Relaxed point defects in TaTe4 (P4/ncc)

Each is one defect in a periodic cell, named by the atoms that it adds and removes. Nearby atoms may have rearranged, and its site needn't be the most stable one. Unless it was free, the lattice is the bulk crystal's, which may come from another functional.

One interstitial H atom (HTa12Te48), relaxed in r2SCAN+rVV10 with the lattice free:
61
Lattice="9.323 0.0081 -0.0022 0.0081 9.2788 -0.0021 -0.0048 -0.0043 20.6543" pbc="T T T"
Te 9.232 7.835 0.05
Te 7.866 4.767 0.078
Te 4.79 6.118 0.083
Te 6.141 9.193 0.063
Ta 2.31 2.294 1.391
Ta 7.034 6.996 1.759
Te 1.44 0.324 3.435
Te 4.308 1.45 3.438
Te 0.328 3.28 3.433
H 7.457 3.615 3.379
Te 3.071 4.211 3.443
Te 6.165 4.802 3.402
Te 9.306 6.247 3.412
Te 4.769 7.766 3.415
Te 7.821 9.266 3.407
Ta 7.04 6.998 4.891
Ta 2.299 2.29 5.489
Te 3.128 0.044 6.946
Te 4.582 3.112 6.921
Te 1.528 4.573 6.936
Te 7.889 4.98 6.899
Te 5.008 6.07 6.897
Te 9.002 7.875 6.923
Te 6.104 8.961 6.913
Te 0.045 1.524 6.959
Ta 2.327 2.315 8.581
Ta 6.997 6.964 8.929
Te 1.463 0.102 10.272
Te 4.547 1.459 10.266
Te 0.112 3.178 10.272
Te 3.197 4.532 10.263
Te 6.126 4.746 10.401
Te 9.213 6.101 10.407
Te 4.777 7.822 10.404
Te 7.864 9.178 10.41
Ta 2.331 2.319 11.746
Ta 6.994 6.96 12.084
Te 7.788 4.698 13.733
Te 4.729 6.174 13.735
Te 9.261 7.748 13.734
Te 6.202 9.223 13.733
Te 3.231 0.33 13.767
Te 0.339 1.415 13.767
Te 4.323 3.223 13.765
Te 1.431 4.306 13.766
Ta 6.995 6.96 15.2
Ta 2.332 2.319 15.79
Te 6.094 4.972 17.23
Te 8.986 6.063 17.223
Te 5.006 7.865 17.226
Te 7.898 8.954 17.22
Te 1.537 0.055 17.254
Te 4.598 1.538 17.258
Te 0.067 3.103 17.256
Te 3.128 4.581 17.26
Ta 2.332 2.316 18.91
Ta 6.997 6.967 19.243
Te 3.204 0.091 20.575
Te 0.095 1.447 20.565
Te 4.54 3.188 20.605
Te 1.468 4.527 20.587

One interstitial N atom (NTa24Te96), relaxed in r2SCAN+rVV10 with the lattice free:
121
Lattice="-9.3048 -9.3123 -0.0056 -9.258 9.2653 -0.0003 27.8375 0.0647 -20.6185" pbc="T T T"
Te 17.097 -4.487 -20.562
Te 14.02 -3.165 -20.577
Te 23.286 -3.17 -20.609
Te 18.444 -1.422 -20.579
Te 15.363 -0.075 -20.58
Te 17.119 4.751 -20.594
Te 24.669 -0.071 -20.487
Te 18.434 7.915 -20.476
Ta 20.891 2.341 -19.226
Ta 11.625 2.355 -19.218
Ta 16.219 -2.273 -18.892
Ta 16.19 6.929 -18.844
Te 9.246 -3.187 -17.294
N 7.381 -1.057 -17.294
Te 15.484 4.613 -17.272
Te 13.774 7.643 -17.257
Te 13.558 -7.983 -17.216
Te 12.48 -5.003 -17.212
Te 15.438 -4.544 -17.24
Te 18.501 -2.968 -17.242
Te 13.937 -1.507 -17.244
Te 17.006 -0.007 -17.245
Te 19.987 0.354 -17.206
Te 10.61 0.464 -17.201
Te 7.763 0.943 -17.204
Te 13.629 1.427 -17.208
Te 18.894 3.253 -17.214
Te 9.684 3.412 -17.201
Te 12.562 4.339 -17.218
Ta 6.89 -2.381 -15.928
Ta 16.216 -2.27 -15.775
Ta 11.588 -6.968 -15.192
Ta 11.631 2.364 -15.193
Te 8.929 -1.383 -13.866
Te 6.065 -0.36 -13.864
Te 7.865 -4.308 -13.769
Te 4.955 -3.266 -13.758
Te 15.328 -0.301 -13.75
Te 7.885 5.001 -13.761
Te 8.968 7.89 -13.753
Te 9.317 -7.734 -13.722
Te 10.809 -4.69 -13.732
Te 14.248 -3.205 -13.75
Te 3.114 0.04 -13.718
Te 12.379 0.083 -13.727
Te 9.373 1.578 -13.731
Te 4.602 3.092 -13.739
Te 13.904 3.122 -13.707
Te 10.855 4.621 -13.706
Ta 2.337 2.317 -12.084
Ta 11.632 2.348 -12.067
Ta 6.974 -2.312 -11.787
Ta 6.988 6.981 -11.734
Te 4.531 -7.826 -10.39
Te 3.19 -4.752 -10.397
Te 1.471 0.107 -10.397
Te 10.752 0.142 -10.399
Te 4.55 1.465 -10.409
Te 0.133 3.192 -10.409
Te 9.412 3.209 -10.395
Te 3.209 4.536 -10.405
Te 6.116 -4.514 -10.277
Te -0.098 -3.188 -10.261
Te 9.186 -3.149 -10.297
Te 4.765 -1.451 -10.297
Te -1.449 -0.112 -10.261
Te 7.828 -0.09 -10.31
Te 6.131 4.765 -10.253
Te 4.776 7.837 -10.249
Ta 2.317 -6.962 -8.912
Ta 2.339 2.325 -8.92
Ta -2.31 -2.328 -8.577
Ta 6.974 -2.297 -8.609
Te 4.716 -3.1 -6.954
Te 6.184 -0.048 -6.953
Te -1.495 4.709 -6.957
Te -0.029 7.762 -6.952
Te 0.32 -7.859 -6.902
Te 1.431 -4.969 -6.897
Te -1.52 -4.58 -6.923
Te -4.566 -3.126 -6.925
Te -0.053 -1.528 -6.925
Te -3.1 -0.07 -6.926
Te -6.051 0.313 -6.898
Te 3.232 0.336 -6.908
Te 0.343 1.429 -6.904
Te -4.943 3.204 -6.9
Te 4.339 3.225 -6.904
Te 1.455 4.318 -6.907
Ta -2.287 6.96 -5.479
Ta -2.31 -2.322 -5.45
Ta -6.941 2.303 -4.877
Ta 2.341 2.324 -4.886
Te -9.608 -3.247 -3.457
Te -10.698 -0.358 -3.459
Te -3.187 4.961 -3.454
Te -4.283 7.848 -3.459
Te -4.706 -7.779 -3.426
Te -6.163 -4.73 -3.424
Te -3.202 -4.322 -3.444
Te -0.317 -3.208 -3.419
Te -4.303 -1.44 -3.429
Te -1.417 -0.331 -3.416
Te -7.739 0.041 -3.415
Te 1.54 0.068 -3.406
Te -4.683 1.513 -3.407
Te -9.196 3.097 -3.405
Te 0.084 3.111 -3.412
Te -6.144 4.559 -3.405
Ta -6.958 -6.987 -1.775
Ta -6.941 2.295 -1.759
Ta -11.607 -2.353 -1.441
Ta -2.315 -2.339 -1.406
Te -9.178 -7.808 -0.073
Te -7.811 -4.77 -0.102
Te -15.392 0.061 -0.083
Te -6.076 0.068 -0.092
Te -9.163 1.423 -0.091
Te -13.995 3.128 -0.104
Te -4.726 3.15 -0.075
Te -7.805 4.509 -0.076

One interstitial O atom (OTa24Te96), relaxed in r2SCAN+rVV10 with the lattice free:
121
Lattice="-9.317 -9.3225 0.0156 -9.2682 9.2739 0.0029 -27.8577 -0.0593 -20.5834" pbc="T T T"
Te -38.643 -4.626 -20.499
Te -41.718 -3.277 -20.502
Te -32.421 -3.251 -20.524
Te -37.275 -1.545 -20.509
Te -40.353 -0.189 -20.497
Te -31.057 -0.169 -20.529
Te -38.615 4.666 -20.524
Te -37.251 7.751 -20.519
Ta -34.836 2.249 -19.193
Ta -34.862 -7.052 -19.12
Ta -30.202 -2.386 -18.853
Ta -39.494 -2.407 -18.828
Te -31.01 -4.644 -17.203
Te -37.236 -3.203 -17.178
Te -27.949 -3.177 -17.198
Te -32.461 -1.589 -17.21
Te -38.687 -0.145 -17.186
Te -29.396 -0.13 -17.188
Te -35.724 0.254 -17.172
Te -32.836 1.364 -17.185
Te -36.82 3.142 -17.171
Te -33.939 4.252 -17.177
Te -30.977 4.664 -17.187
Te -32.432 7.709 -17.19
Te -32.871 -7.936 -17.107
Te -33.969 -5.048 -17.127
Te -26.438 0.277 -17.109
Te -27.539 3.159 -17.111
Ta -30.212 -2.389 -15.735
Ta -30.172 6.927 -15.724
Ta -34.814 2.254 -15.154
Ta -25.537 2.296 -15.084
Te -27.795 -7.834 -13.685
Te -26.351 -4.782 -13.669
Te -29.325 -4.39 -13.727
Te -32.218 -3.259 -13.728
Te -22.906 -3.222 -13.714
Te -28.208 -1.557 -13.691
Te -31.066 -0.376 -13.719
Te -21.808 -0.334 -13.711
Te -34.012 -0.003 -13.69
Te -32.558 3.076 -13.692
Te -23.26 3.114 -13.681
Te -26.315 4.575 -13.674
Te -29.275 4.929 -13.705
Te -28.163 7.812 -13.727
Te -24.762 0.053 -13.555
Te -27.741 1.431 -13.545
Ta -25.521 -7.036 -12.031
Ta -25.463 2.362 -11.944
Ta -30.24 -2.39 -11.723
Ta -20.901 -2.327 -11.726
Te -17.05 0.066 -10.369
O -26.055 1.039 -10.391
Te -18.421 3.016 -10.368
Te -27.809 3.255 -10.374
Te -24.685 4.644 -10.365
Te -23.277 -7.855 -10.349
Te -24.71 -4.795 -10.347
Te -26.423 -1.037 -10.29
Te -23.108 1.553 -10.349
Te -21.793 -4.517 -10.233
Te -28.13 -3.414 -10.203
Te -18.684 -3.184 -10.227
Te -23.06 -1.364 -10.224
Te -29.16 -0.284 -10.208
Te -19.991 -0.158 -10.218
Te -21.802 4.746 -10.23
Te -23.085 7.85 -10.23
Ta -25.468 2.388 -8.987
Ta -16.201 2.286 -8.884
Ta -20.902 -2.34 -8.533
Ta -20.918 6.926 -8.52
Te -18.256 -7.946 -6.986
Te -24.665 0.323 -6.99
Te -17.173 -5.004 -6.89
Te -20.133 -4.623 -6.913
Te -23.187 -3.122 -6.91
Te -13.928 -3.1 -6.89
Te -18.635 -1.578 -6.88
Te -21.69 -0.081 -6.895
Te -12.386 -0.06 -6.9
Te -15.334 0.32 -6.861
Te -18.226 1.38 -6.87
Te -23.546 3.231 -6.876
Te -14.256 3.237 -6.856
Te -17.151 4.27 -6.871
Te -20.136 4.665 -6.871
Te -18.654 7.679 -6.891
Ta -20.917 -2.36 -5.437
Ta -11.653 -2.338 -5.421
Ta -16.298 -7.008 -4.905
Ta -16.259 2.295 -4.836
Te -7.767 0.046 -3.458
Te -14.044 -7.797 -3.429
Te -15.514 -4.756 -3.408
Te -12.552 -4.341 -3.413
Te -18.94 -3.274 -3.421
Te -9.659 -3.24 -3.406
Te -13.633 -1.447 -3.399
Te -20.022 -0.379 -3.407
Te -10.731 -0.353 -3.417
Te -17.059 0.03 -3.372
Te -14.006 1.508 -3.358
Te -18.526 3.074 -3.371
Te -9.24 3.085 -3.447
Te -15.477 4.553 -3.362
Te -12.513 4.957 -3.433
Te -13.594 7.845 -3.439
Ta -6.983 2.301 -1.788
Ta -16.271 2.287 -1.714
Ta -11.643 -2.348 -1.396
Ta -11.611 6.945 -1.417
Te -6.116 0.098 -0.099
Te -9.192 1.433 -0.094
Te -4.771 3.179 -0.1
Te -7.846 4.514 -0.1
Te -9.213 -7.861 -0.032
Te -7.87 -4.784 -0.031
Te -15.41 0.075 -0.029
Te -14.065 3.156 -0.029

One interstitial B atom (BTa24Te96), relaxed in r2SCAN+rVV10 with the lattice free:
121
Lattice="-9.2666 -9.3032 0.0058 -9.2832 9.3198 0.0335 -27.782 -0.0056 -20.6221" pbc="T T T"
Te -32.301 -3.176 -20.573
Te -30.938 -0.107 -20.568
Te -38.502 -4.526 -20.537
Te -41.579 -3.174 -20.534
Te -37.151 -1.449 -20.531
Te -40.223 -0.094 -20.527
Te -38.505 4.778 -20.52
Te -37.158 7.86 -20.525
Ta -34.731 -6.971 -19.215
Ta -34.701 2.323 -19.217
Ta -30.092 -2.312 -18.876
Ta -39.369 -2.313 -18.848
Te -30.941 -4.565 -17.277
Te -32.74 -7.877 -17.185
Te -33.882 -4.977 -17.208
Te -37.118 -3.104 -17.2
Te -27.834 -3.104 -17.227
Te -32.365 -1.521 -17.24
Te -38.58 -0.067 -17.177
Te -29.3 -0.066 -17.203
Te -35.621 0.323 -17.19
Te -26.346 0.35 -17.192
Te -32.717 1.427 -17.183
Te -36.683 3.194 -17.217
Te -27.466 3.24 -17.192
Te -33.831 4.307 -17.183
Te -30.889 4.723 -17.209
Te -32.367 7.781 -17.212
Ta -30.12 -2.329 -15.748
Ta -30.121 6.97 -15.73
Ta -34.705 2.286 -15.163
Ta -25.472 2.354 -15.163
Te -29.082 -5.194 -14.33
Te -26.291 -4.803 -13.765
Te -27.641 -7.932 -13.693
Te -32.037 -3.152 -13.692
Te -22.823 -3.18 -13.744
Te -28.276 -1.607 -13.656
Te -21.797 -0.334 -13.743
Te -31.024 -0.215 -13.717
Te -33.944 0.046 -13.654
Te -24.761 0.082 -13.677
Te -27.681 1.542 -13.688
Te -23.228 3.142 -13.688
Te -32.498 3.155 -13.663
Te -26.21 4.631 -13.692
Te -29.156 4.931 -13.702
Te -28.156 7.724 -13.699
B -29.801 -3.348 -13.513
Ta -25.462 -6.999 -12.051
Ta -25.476 2.367 -12.026
Ta -20.859 -2.328 -11.722
Ta -30.208 -2.141 -11.602
Te -24.671 -4.734 -10.391
Te -27.696 3.236 -10.354
Te -18.446 3.196 -10.418
Te -23.267 -7.806 -10.329
Te -19.991 -0.103 -10.257
Te -26.361 0.149 -10.331
Te -17.078 0.12 -10.346
Te -23.272 1.493 -10.344
Te -24.617 4.586 -10.336
Te -21.742 -4.514 -10.231
Te -27.974 -3.152 -10.247
Te -18.645 -3.172 -10.226
Te -23.069 -1.432 -10.235
Te -21.712 4.838 -10.241
Te -29.258 0.012 -10.137
Te -23.155 7.935 -10.119
Ta -25.487 2.366 -8.86
Ta -16.242 2.361 -8.895
Ta -20.861 -2.302 -8.552
Ta -20.878 7.04 -8.493
Te -18.196 -7.852 -6.879
Te -17.116 -4.966 -6.878
Te -20.075 -4.563 -6.903
Te -23.121 -3.081 -6.898
Te -13.853 -3.095 -6.895
Te -18.6 -1.505 -6.907
Te -21.637 -0.036 -6.904
Te -12.374 -0.024 -6.875
Te -15.333 0.377 -6.863
Te -18.219 1.465 -6.871
Te -14.25 3.266 -6.874
Te -17.14 4.355 -6.874
Te -20.089 4.756 -6.883
Te -18.6 7.806 -6.877
Te -24.591 0.373 -6.849
Te -23.506 3.26 -6.842
Ta -20.853 -2.3 -5.435
Ta -11.583 -2.301 -5.439
Ta -16.211 -6.958 -4.855
Ta -16.229 2.366 -4.845
Te -13.946 -7.754 -3.393
Te -15.427 -4.696 -3.386
Te -12.478 -4.289 -3.413
Te -18.862 -3.202 -3.408
Te -9.592 -3.202 -3.416
Te -13.572 -1.402 -3.408
Te -19.955 -0.312 -3.405
Te -10.684 -0.316 -3.41
Te -17.007 0.099 -3.377
Te -7.731 0.083 -3.395
Te -13.967 1.565 -3.376
Te -9.203 3.138 -3.389
Te -18.487 3.154 -3.37
Te -15.439 4.622 -3.373
Te -12.484 5.014 -3.411
Te -13.575 7.906 -3.41
Ta -6.938 2.341 -1.746
Ta -16.226 2.359 -1.724
Ta -11.582 -2.303 -1.391
Ta -11.583 6.999 -1.392
Te -9.152 -7.829 -0.079
Te -7.806 -4.746 -0.074
Te -6.074 0.116 -0.076
Te -9.148 1.479 -0.061
Te -4.719 3.209 -0.072
Te -7.8 4.552 -0.053
Te -15.362 0.143 -0.041
Te -14.017 3.222 -0.039

One interstitial F atom (FTa24Te96), relaxed in r2SCAN+rVV10 with the lattice free:
121
Lattice="-9.2567 -9.2565 0 -9.2641 9.2639 0.0145 0.0046 27.7645 -20.6467" pbc="T T T"
Te -10.73 23.232 -20.586
Te -13.801 24.584 -20.585
Te -4.545 24.59 -20.593
Te -9.378 26.31 -20.583
Te -12.45 27.654 -20.587
Te -3.187 27.658 -20.589
Te -10.739 32.499 -20.577
Te -9.385 35.568 -20.577
Ta -6.955 20.814 -19.241
Ta -6.964 30.075 -19.221
Ta -11.589 25.445 -18.9
Ta -2.332 25.445 -18.902
Te -9.328 15.4 -17.256
Te -10.802 18.444 -17.252
Te -12.372 23.185 -17.251
Te -3.113 23.184 -17.255
Te -9.329 24.659 -17.253
Te -7.85 18.824 -17.222
Te -14.228 19.922 -17.21
Te -4.965 19.917 -17.224
Te -8.945 21.707 -17.22
Te -15.323 22.807 -17.207
Te -6.063 22.802 -17.22
Te -13.847 26.23 -17.249
Te -4.589 26.227 -17.25
Te -10.804 27.704 -17.25
Te -7.853 28.083 -17.208
Te -8.95 30.968 -17.201
Ta -11.585 16.185 -15.781
Ta -11.587 25.444 -15.781
Ta -16.215 20.815 -15.181
Ta -6.953 20.81 -15.195
Te -10.687 14.192 -13.756
Te -13.571 15.288 -13.753
Te -4.311 15.284 -13.768
Te -9.592 17.075 -13.756
Te -12.477 18.173 -13.752
Te -3.216 18.167 -13.766
Te -10.69 23.452 -13.76
Te -9.595 26.335 -13.755
Te -9.209 10.766 -13.725
Te -7.736 13.81 -13.723
Te -6.167 18.549 -13.726
Te -15.428 18.555 -13.712
Te -9.211 20.025 -13.721
Te -13.955 21.598 -13.712
Te -4.694 21.593 -13.724
Te -7.738 23.067 -13.72
Ta -6.95 11.549 -12.076
Ta -6.95 20.806 -12.074
Ta -2.319 16.174 -11.755
Ta -11.58 16.183 -11.735
Te -7.811 9.337 -10.391
Te -13.993 10.695 -10.387
Te -4.74 10.688 -10.389
Te -9.162 12.408 -10.39
Te -15.347 13.761 -10.385
Te -6.084 13.76 -10.394
Te -7.804 18.593 -10.383
Te -9.159 21.663 -10.384
Te -9.357 6.049 -10.278
Te -10.721 9.127 -10.257
Te -3.171 13.946 -10.277
Te -4.523 17.036 -10.258
Te -10.718 18.396 -10.251
Te -12.437 13.97 -10.248
Te -9.368 15.32 -10.249
Te -13.794 17.041 -10.25
Ta -16.204 11.551 -8.894
Ta -6.951 11.551 -8.901
Ta -11.571 6.886 -8.608
Ta -11.581 16.189 -8.569
Te -13.833 6.165 -6.951
Te -8.925 1.396 -6.889
Te -7.809 4.273 -6.903
Te -10.78 4.664 -6.912
Te -4.577 6.141 -6.937
Te -9.322 7.698 -6.942
Te -12.317 9.19 -6.938
Te -3.109 9.188 -6.931
Te -15.275 9.575 -6.867
Te -6.071 9.567 -6.888
Te -8.953 10.657 -6.894
Te -14.208 12.437 -6.868
Te -4.966 12.467 -6.887
Te -7.859 13.546 -6.892
Te -10.817 13.92 -6.913
Te -9.321 16.968 -6.915
Ta -11.588 6.949 -5.467
Ta -2.322 6.924 -5.46
F -12.043 11.107 -5.155
Ta -6.937 2.298 -4.862
Ta -6.962 11.564 -4.869
Te -9.596 -3.229 -3.437
Te -10.676 -0.336 -3.443
Te -7.721 0.053 -3.379
Te -13.955 1.521 -3.398
Te -4.696 1.569 -3.391
Te -9.222 3.106 -3.418
Te -15.439 4.573 -3.399
Te -6.188 4.564 -3.388
Te -3.229 4.933 -3.435
Te -12.49 4.961 -3.441
Te -9.613 6.077 -3.426
Te -4.319 7.815 -3.442
Te -13.575 7.876 -3.448
Te -10.714 8.942 -3.447
Te -7.745 9.309 -3.392
Te -9.23 12.333 -3.402
Ta -16.218 2.313 -1.745
Ta -7.001 2.315 -1.722
Ta -11.591 -2.321 -1.429
Ta -11.599 6.946 -1.421
Te -9.172 -7.807 -0.081
Te -7.822 -4.738 -0.08
Te -15.365 0.099 -0.065
Te -6.107 0.107 -0.072
Te -9.197 1.459 -0.053
Te -14.011 3.175 -0.064
Te -4.76 3.165 -0.073
Te -7.837 4.53 -0.051

One interstitial C atom (CTa24Te96), relaxed in r2SCAN+rVV10 with the lattice free:
121
Lattice="-9.3191 -9.2846 -0.0115 -9.292 9.2573 -0.0001 0.028 27.8 -20.623" pbc="T T T"
Te -10.768 23.244 -20.583
Te -13.84 24.612 -20.576
Te -4.553 24.624 -20.576
Te -9.398 26.32 -20.58
Te -12.481 27.678 -20.573
Te -3.168 27.707 -20.539
Te -10.757 32.513 -20.549
Te -9.394 35.589 -20.529
Ta -6.976 20.84 -19.224
Ta -6.966 30.108 -19.202
Ta -11.614 25.458 -18.897
Ta -2.346 25.472 -18.902
Te -3.177 23.215 -17.256
Te -9.356 24.639 -17.259
Te -4.636 26.264 -17.261
Te -10.799 27.713 -17.25
Te -9.461 15.421 -17.166
Te -7.818 18.825 -17.174
Te -14.273 19.917 -17.215
Te -4.97 19.955 -17.227
Te -8.977 21.674 -17.202
Te -15.404 22.83 -17.216
Te -6.108 22.842 -17.219
Te -12.432 23.204 -17.249
Te -13.853 26.258 -17.231
Te -7.848 28.104 -17.206
Te -8.966 31.016 -17.188
Te -10.816 18.363 -17.134
Ta -11.59 25.449 -15.781
Ta -11.777 16.129 -15.682
Ta -16.264 20.824 -15.21
Ta -6.936 20.848 -15.194
Te -10.736 14.16 -13.762
Te -13.804 15.293 -13.756
C -10.671 16.357 -13.783
Te -8.612 17.053 -13.789
Te -12.589 18.218 -13.772
Te -3.04 18.203 -13.751
Te -9.555 26.322 -13.751
Te -9.196 10.75 -13.715
Te -7.75 13.785 -13.721
Te -4.302 15.332 -13.748
Te -15.482 18.579 -13.717
Te -5.949 18.689 -13.702
Te -9.122 19.858 -13.71
Te -14.02 21.634 -13.72
Te -4.69 21.675 -13.71
Te -7.806 23.051 -13.71
Te -10.746 23.445 -13.748
Ta -6.97 11.57 -12.048
Ta -6.926 20.846 -12.042
Ta -11.753 16.154 -11.869
Ta -2.291 16.199 -11.729
Te -7.831 9.347 -10.372
Te -14.04 10.729 -10.355
Te -4.751 10.714 -10.381
Te -9.198 12.441 -10.394
Te -15.451 13.794 -10.378
Te -6.129 13.803 -10.382
Te -9.484 15.37 -10.356
Te -10.72 18.33 -10.38
Te -7.755 18.622 -10.389
Te -9.189 21.648 -10.387
Te -10.743 9.133 -10.256
Te -12.55 14.006 -10.252
Te -4.502 17.091 -10.257
Te -9.424 6.031 -10.249
Te -3.199 14.006 -10.241
Te -13.876 17.071 -10.249
Ta -16.285 11.563 -8.901
Ta -6.98 11.579 -8.901
Ta -11.628 6.928 -8.575
Ta -11.642 16.207 -8.566
Te -3.105 9.225 -6.958
Te -10.843 13.941 -6.951
Te -9.359 16.983 -6.962
Te -8.983 1.39 -6.897
Te -7.895 4.291 -6.887
Te -10.851 4.669 -6.919
Te -13.897 6.157 -6.927
Te -4.607 6.173 -6.925
Te -9.365 7.716 -6.924
Te -12.419 9.194 -6.929
Te -15.387 9.582 -6.885
Te -6.07 9.597 -6.892
Te -8.968 10.675 -6.891
Te -14.294 12.475 -6.884
Te -4.989 12.485 -6.888
Te -7.881 13.565 -6.894
Ta -11.632 6.937 -5.457
Ta -2.33 6.953 -5.483
Ta -6.995 2.31 -4.865
Ta -6.978 11.579 -4.866
Te -9.667 -3.234 -3.461
Te -10.745 -0.345 -3.458
Te -7.783 0.046 -3.399
Te -14.033 1.515 -3.411
Te -4.731 1.531 -3.398
Te -9.258 3.089 -3.396
Te -15.507 4.557 -3.411
Te -6.201 4.573 -3.397
Te -12.539 4.952 -3.431
Te -3.234 4.964 -3.448
Te -9.653 6.039 -3.424
Te -13.618 7.838 -3.431
Te -4.313 7.851 -3.445
Te -10.731 8.927 -3.427
Te -7.769 9.314 -3.4
Te -9.243 12.358 -3.402
Ta -16.301 2.293 -1.765
Ta -6.993 2.31 -1.751
Ta -11.648 -2.334 -1.438
Ta -11.638 6.939 -1.402
Te -9.217 -7.84 -0.071
Te -7.88 -4.755 -0.085
Te -15.434 0.083 -0.081
Te -6.117 0.105 -0.07
Te -9.204 1.438 -0.07
Te -14.086 3.165 -0.087
Te -4.785 3.18 -0.069
Te -7.866 4.516 -0.067
